Relaxed structures: Fm-3m KCl(100) on P63/mmc BaAgP(10-10)

2 cells of KCl(100) on 1 of BaAgP(10-10), with [011] along [1-210]; the film is strained by +1.6% and +0.4% in the plane and +0.0% along its normal. The learned potential PET-MAD placed the film on the substrate, for up to three pairs of terminations. DFT then relaxed up to 6 Å on each side of the interface, with the rest of the substrate held and the rest of the film rigid, and the same atoms of each slab alone.

The interface (12 Ag, 12 Ba, 12 Cl, 12 K and 12 P atoms), relaxed in r2SCAN+rVV10:
60
Lattice="4.4837 0 0 0 8.8647 0 0 0 56" pbc="T T F"
Ag 2.243 6.646 7.141
P 0.002 6.645 8.106
Ba 2.246 0.033 9.421
Ba 2.241 4.402 9.423
P 0 2.22 10.646
Ag 4.482 6.648 10.68
P 2.24 6.653 11.95
Ag 2.246 2.215 11.998
Ba 0 0 13.276
Ba 0 4.432 13.276
P 2.242 2.216 14.57
Ag 2.242 6.649 14.57
Ag 0 2.216 15.865
P 0 6.649 15.865
Ba 2.242 0 17.159
Ba 2.242 4.432 17.159
P 0 2.216 18.453
Ag 0 6.649 18.453
Ag 2.242 2.216 19.748
P 2.242 6.649 19.748
Ba 0 0 21.042
Ba 0 4.432 21.042
P 2.242 2.216 22.336
Ag 2.242 6.649 22.336
Ag 0 2.216 23.631
P 0 6.649 23.631
Ba 2.242 0 24.925
Ba 2.242 4.432 24.925
Ag 4.483 6.651 26.187
P 4.482 2.216 26.258
Ag 2.24 2.212 27.523
P 2.24 6.649 27.503
Ba 4.481 4.562 28.811
Ba 4.481 8.727 28.826
P 2.238 2.218 30.07
Ag 4.479 2.222 31.013
Cl 4.477 6.67 31.777
K 2.233 0.126 32.848
K 2.232 4.356 32.827
Cl 4.474 2.248 33.658
Cl 2.217 4.531 36.319
Cl 2.217 8.823 36.315
K 4.459 6.676 36.409
K 4.458 2.247 36.523
K 2.213 0.028 39.517
Cl 4.455 2.244 39.517
K 2.213 4.46 39.517
Cl 4.455 6.676 39.517
Cl 2.213 0.028 42.638
K 4.455 2.244 42.638
Cl 2.213 4.46 42.638
K 4.455 6.676 42.638
K 2.224 0.035 45.761
Cl 4.449 2.242 45.759
K 2.224 4.468 45.761
Cl 4.449 6.674 45.759
Cl 2.212 0.025 48.875
K 4.455 2.244 48.858
Cl 2.212 4.458 48.875
K 4.455 6.676 48.858

The strained slab of Fm-3m KCl(100) alone (12 Cl and 12 K atoms), relaxed in r2SCAN+rVV10:
24
Lattice="4.4837 0 0 0 8.8647 0 0 0 28.8" pbc="T T F"
K 2.197 0.035 6.638
Cl 4.436 2.25 6.61
K 2.197 4.465 6.638
Cl 4.437 6.681 6.603
Cl 2.199 0.03 9.722
K 4.444 2.244 9.722
Cl 2.199 4.461 9.722
K 4.443 6.677 9.711
K 2.201 0.026 12.839
Cl 4.443 2.243 12.839
K 2.201 4.459 12.839
Cl 4.443 6.675 12.839
Cl 2.201 0.026 15.959
K 4.443 2.243 15.959
Cl 2.201 4.459 15.959
K 4.443 6.675 15.959
K 2.212 0.034 19.083
Cl 4.438 2.241 19.081
K 2.212 4.466 19.083
Cl 4.438 6.673 19.081
Cl 2.2 0.024 22.197
K 4.443 2.243 22.179
Cl 2.2 4.457 22.197
K 4.443 6.675 22.179
